Relaxed crystal structures

Sr2Sn (Fm-3m), relaxed in r2SCAN:
{"group": "Fm-3m", "cell": {"a": 8.009}, "sites": [["Sn", "4a", 0, 0, 0], ["Sr", "8c", 0.25, 0.25, 0.25]]}

Sr53Sn27 (F-43m), relaxed in r2SCAN:
{"group": "F-43m", "cell": {"a": 24.015}, "sites": [["Sr", "48h", 0.1676, 0.1676, 0.0003], ["Sr", "24f", 0.3306, 0, 0], ["Sr", "16e", 0.334, 0.334, 0.334], ["Sr", "16e", 0.6668, 0.6668, 0.6668], ["Sr", "4b", 0.5, 0.5, 0.5], ["Sr", "48h", 0.3337, 0.3337, 0.5003], ["Sr", "24f", 0.1572, 0, 0], ["Sr", "16e", 0.8335, 0.8335, 0.8335], ["Sr", "16e", 0.1682, 0.1682, 0.1682], ["Sn", "4d", 0.75, 0.75, 0.75], ["Sn", "48h", 0.0831, 0.0831, 0.7511], ["Sn", "24g", 0.0835, 0.25, 0.25], ["Sn", "16e", 0.0873, 0.0873, 0.0873], ["Sn", "16e", 0.4168, 0.4168, 0.4168]]}

Sr32RhSn16 (Im-3m), relaxed in r2SCAN:
{"group": "Im-3m", "cell": {"a": 15.986}, "sites": [["Rh", "2a", 0, 0, 0], ["Sr", "16f", 0.1219, 0.1219, 0.1219], ["Sr", "48k", 0.1255, 0.1255, 0.3743], ["Sn", "12e", 0.2503, 0, 0], ["Sn", "8c", 0.25, 0.25, 0.25], ["Sn", "12d", 0.25, 0, 0.5]]}

Sr32RhSn16 (I4mm), relaxed in r2SCAN:
{"group": "I4mm", "cell": {"a": 16.05, "c": 16.028}, "sites": [["Rh", "2a", 0, 0, 0.0888], ["Sn", "2a", 0, 0, 0.2511], ["Sn", "2a", 0, 0, 0.7512], ["Sn", "8d", 0.2528, 0, -0.0013], ["Sn", "8c", 0.2507, 0.2507, 0.2509], ["Sn", "8d", 0.2492, 0, 0.4999], ["Sn", "4b", 0, 0.5, 0.2487], ["Sr", "8c", 0.1258, 0.1258, 0.1223], ["Sr", "8c", 0.1242, 0.1242, 0.8773], ["Sr", "8c", 0.1276, 0.1276, 0.3771], ["Sr", "8c", 0.1247, 0.1247, 0.6266], ["Sr", "16e", 0.1252, 0.375, 0.1244], ["Sr", "16e", 0.1245, 0.3753, 0.874]]}

Sr32RhSn15 (Im-3m), relaxed in r2SCAN:
{"group": "Im-3m", "cell": {"a": 15.927}, "sites": [["Rh", "2a", 0, 0, 0], ["Sr", "16f", 0.1203, 0.1203, 0.1203], ["Sr", "48k", 0.125, 0.125, 0.3738], ["Sn", "24h", 0, 0.2486, 0.2486], ["Sn", "6b", 0, 0.5, 0.5]]}

Sr2RhSn (Amm2), relaxed in r2SCAN:
{"group": "Amm2", "cell": {"a": 4.479, "b": 4.914, "c": 11.308}, "sites": [["Sr", "2a", 0, 0, 0.135], ["Sn", "2a", 0, 0, 0.439], ["Sr", "2b", 0.5, 0, 0.847], ["Rh", "2b", 0.5, 0, 0.5562]]}

Sr3Sn5 (Cmcm), relaxed in r2SCAN:
{"group": "Cmcm", "cell": {"a": 10.742, "b": 8.668, "c": 10.922}, "sites": [["Sr", "4c", 0, 0.6507, 0.25], ["Sr", "8e", 0.2023, 0, 0], ["Sn", "4c", 0, 0.0473, 0.25], ["Sn", "8f", 0, 0.3128, 0.4458], ["Sn", "8g", 0.1977, 0.2917, 0.25]]}
